Relaxed structures: Mg2Ta2O7

Films of Mg2Ta2O7 with (010) faces were cut to different thicknesses. Each has the bulk's composition, and bare surfaces. Indices refer to the conventional cell of the ordered crystal (P-1). The in-plane lattice was held at the bulk's, and all atoms relaxed.

Mg2Ta2O7 (P-1), relaxed in PBEsol (VASP):
{"group": "P-1", "cell": {"a": 5.095, "b": 5.259, "c": 5.43, "alpha": 101.84, "beta": 102.44, "gamma": 92.48}, "sites": [["Mg", "2i", 0.1618, 0.9656, 0.2488], ["O", "1e", 0.5, 0.5, 0], ["O", "2i", 0.0253, 0.6721, 0.372], ["O", "2i", 0.1794, 0.8754, 0.8832], ["O", "2i", 0.4287, 0.259, 0.443], ["Ta", "2i", 0.292, 0.5796, 0.6896]]}

Mg2Ta2O7 (P-1), relaxed in r2SCAN (VASP):
{"group": "P-1", "cell": {"a": 5.104, "b": 5.258, "c": 5.434, "alpha": 101.96, "beta": 102.25, "gamma": 93.07}, "sites": [["Mg", "2i", 0.1563, 0.9666, 0.2471], ["O", "1e", 0.5, 0.5, 0], ["O", "2i", 0.0269, 0.6728, 0.3727], ["O", "2i", 0.1801, 0.8752, 0.8846], ["O", "2i", 0.4247, 0.259, 0.4386], ["Ta", "2i", 0.293, 0.5806, 0.6913]]}

The (010) surface of Mg2Ta2O7 (P-1), 5.1 Å film, relaxed in HSE06 (VASP):
11
Lattice="5.4319 0.005 0 -1.0933 4.9801 0 0 0 17.7742" pbc="T T F"
O 4.676 1.211 6.847
Mg 1.01 1.593 7.333
O 2.428 2.851 7.652
O 2.219 0.333 8.193
Ta 3.767 1.633 8.373
O -0.007 2.726 8.887
Ta 1.652 3.825 9.401
O 4.292 0.145 9.581
O 2.99 2.607 10.122
Mg 4.408 3.865 10.441
O 0.742 4.247 10.927

The (010) surface of Mg2Ta2O7 (P-1), 5.1 Å film, relaxed in PBEsol (VASP):
11
Lattice="5.4302 -0.0006 0 -1.0981 4.976 0 0 0 17.7742" pbc="T T F"
O 4.664 1.204 6.828
Mg 0.999 1.598 7.337
O 2.424 2.859 7.644
O 2.207 0.329 8.194
Ta 3.756 1.628 8.369
O -0.01 2.724 8.887
Ta 1.655 3.819 9.405
O 4.302 0.142 9.58
O 2.986 2.588 10.13
Mg 4.412 3.849 10.437
O 0.747 4.242 10.946

The (010) surface of Mg2Ta2O7 (P-1), 5.1 Å film, relaxed in r2SCAN (VASP):
11
Lattice="5.4334 0.009 0 -1.09 4.9846 0 0 0 17.7742" pbc="T T F"
O 4.684 1.205 6.836
Mg 1.01 1.611 7.337
O 2.435 2.866 7.644
O 2.21 0.339 8.193
Ta 3.768 1.633 8.365
O -0.005 2.729 8.887
Ta 1.656 3.835 9.409
O 4.304 0.144 9.581
O 2.988 2.602 10.13
Mg 4.414 3.857 10.438
O 0.74 4.263 10.938

The (010) surface of Mg2Ta2O7 (P-1), 10.3 Å film, relaxed in HSE06 (VASP):
22
Lattice="5.4319 0.005 0 -1.0933 4.9801 0 0 0 22.9005" pbc="T T F"
O 4.73 1.119 6.886
Mg 1.085 1.558 7.295
O 2.524 2.838 7.657
O 2.299 0.277 8.084
Ta 3.838 1.617 8.399
O 0.082 2.622 8.853
Ta 1.579 3.794 9.341
O 4.211 0.145 9.694
O 2.796 2.502 10.156
O 0.691 4.485 10.83
Mg 4.212 4.617 11.25
Mg 2.286 1.314 11.65
O 0.374 1.44 12.071
O 3.702 3.429 12.745
O 3.381 0.805 13.206
Ta 4.918 2.137 13.56
O 0.984 3.304 14.048
Ta 2.66 4.314 14.502
O -0.14 0.669 14.817
O 3.974 3.093 15.243
Mg -0.019 4.368 15.605
O 1.768 4.812 16.014

The (010) surface of Mg2Ta2O7 (P-1), 10.3 Å film, relaxed in PBEsol (VASP):
22
Lattice="5.4302 -0.0006 0 -1.0981 4.976 0 0 0 22.9005" pbc="T T F"
O 4.725 1.155 6.865
Mg 1.082 1.596 7.294
O 2.524 2.878 7.65
O 2.293 0.309 8.087
Ta 3.838 1.647 8.398
O 0.085 2.651 8.86
Ta 1.591 3.823 9.341
O 4.231 0.168 9.68
O 2.831 2.536 10.163
O 0.707 4.493 10.854
Mg 4.206 4.566 11.236
Mg 2.283 1.352 11.665
O 0.352 1.426 12.047
O 3.659 3.382 12.738
O 3.356 0.774 13.221
Ta 4.898 2.095 13.559
O 0.974 3.268 14.04
Ta 2.652 4.271 14.502
O -0.135 0.633 14.814
O 3.966 3.04 15.25
Mg -0.022 4.322 15.606
O 1.765 4.763 16.036

The (010) surface of Mg2Ta2O7 (P-1), 10.3 Å film, relaxed in r2SCAN (VASP):
22
Lattice="5.4334 0.009 0 -1.09 4.9846 0 0 0 22.9005" pbc="T T F"
O 4.746 1.118 6.874
Mg 1.095 1.573 7.293
O 2.537 2.851 7.65
O 2.296 0.285 8.087
Ta 3.851 1.62 8.393
O 0.094 2.624 8.851
Ta 1.593 3.803 9.348
O 4.234 0.14 9.686
O 2.811 2.501 10.163
O 0.709 4.492 10.85
Mg 4.225 4.616 11.245
Mg 2.279 1.326 11.656
O 0.361 1.441 12.051
O 3.693 3.441 12.738
O 3.36 0.817 13.215
Ta 4.911 2.139 13.553
O 0.976 3.309 14.049
Ta 2.653 4.322 14.508
O -0.136 0.664 14.813
O 3.967 3.091 15.251
Mg -0.025 4.36 15.608
O 1.758 4.824 16.027

The (010) surface of Mg2Ta2O7 (P-1), 15.4 Å film, relaxed in HSE06 (VASP):
33
Lattice="5.4319 0.005 0 -1.0933 4.9801 0 0 0 28.0267" pbc="T T F"
O 4.726 1.092 6.888
Mg 1.082 1.534 7.295
O 2.522 2.815 7.66
O 2.298 0.254 8.08
Ta 3.836 1.595 8.4
O 0.083 2.592 8.849
Ta 1.574 3.772 9.339
O 4.197 0.131 9.703
O 2.794 2.491 10.168
O 0.669 4.46 10.815
Mg 4.197 4.626 11.269
Mg 2.279 1.269 11.63
O 0.383 1.407 12.102
O 3.791 3.461 12.796
O 3.435 0.751 13.123
Ta 4.965 2.13 13.604
O 1.073 3.199 14.013
Ta 2.612 4.274 14.422
O 5.236 0.672 14.904
O 3.787 2.943 15.231
O 2.856 0.012 15.925
Mg 0.959 0.15 16.397
Mg 3.38 1.778 16.758
O 1.477 1.939 17.212
O -0.649 3.907 17.859
O 4.473 1.293 18.324
Ta 0.571 2.627 18.688
O 2.062 3.807 19.178
Ta 3.742 4.809 19.627
O 0.941 1.165 19.946
O -0.376 3.584 20.366
Mg 1.063 4.865 20.732
O 3.945 0.332 21.139

The (010) surface of Mg2Ta2O7 (P-1), 15.4 Å film, relaxed in PBEsol (VASP):
33
Lattice="5.4302 -0.0006 0 -1.0981 4.976 0 0 0 28.0267" pbc="T T F"
O 4.737 1.153 6.863
Mg 1.095 1.597 7.29
O 2.538 2.88 7.65
O 2.308 0.311 8.08
Ta 3.853 1.65 8.396
O 0.103 2.646 8.853
Ta 1.604 3.826 9.336
O 4.236 0.177 9.683
O 2.845 2.549 10.172
O 0.701 4.492 10.835
Mg 4.208 4.602 11.25
Mg 2.285 1.332 11.64
O 0.369 1.42 12.075
O 3.764 3.451 12.787
O 3.416 0.758 13.138
Ta 4.955 2.12 13.603
O 1.069 3.195 14.013
Ta 2.613 4.27 14.424
O 5.25 0.655 14.889
O 3.804 2.938 15.239
O 1.77 4.969 15.952
Mg 0.951 0.082 16.387
Mg 3.361 1.787 16.777
O 1.437 1.897 17.192
O -0.707 3.841 17.855
O 4.43 1.236 18.344
Ta 0.534 2.564 18.69
O 2.035 3.744 19.174
Ta 3.716 4.739 19.63
O 0.928 1.102 19.947
O -0.4 3.51 20.377
Mg 1.043 4.793 20.736
O 3.93 0.26 21.164

The (010) surface of Mg2Ta2O7 (P-1), 15.4 Å film, relaxed in r2SCAN (VASP):
33
Lattice="5.4334 0.009 0 -1.09 4.9846 0 0 0 28.0267" pbc="T T F"
O 4.742 1.084 6.879
Mg 1.093 1.541 7.296
O 2.536 2.82 7.656
O 2.295 0.254 8.088
Ta 3.85 1.591 8.397
O 0.097 2.587 8.851
Ta 1.589 3.773 9.349
O 4.223 0.118 9.695
O 2.813 2.485 10.178
O 0.691 4.46 10.839
Mg 4.214 4.621 11.262
Mg 2.276 1.276 11.639
O 0.372 1.408 12.078
O 3.788 3.473 12.79
O 3.418 0.765 13.137
Ta 4.967 2.134 13.598
O 1.075 3.204 14.013
Ta 2.617 4.282 14.429
O 5.256 0.667 14.89
O 3.796 2.943 15.237
O 2.869 0.015 15.949
Mg 0.964 0.147 16.388
Mg 3.37 1.795 16.765
O 1.46 1.948 17.188
O -0.662 3.923 17.849
O 4.451 1.313 18.332
Ta 0.561 2.634 18.677
O 2.054 3.82 19.176
Ta 3.734 4.825 19.63
O 0.945 1.168 19.938
O -0.385 3.587 20.371
Mg 1.058 4.866 20.731
O 3.932 0.348 21.148
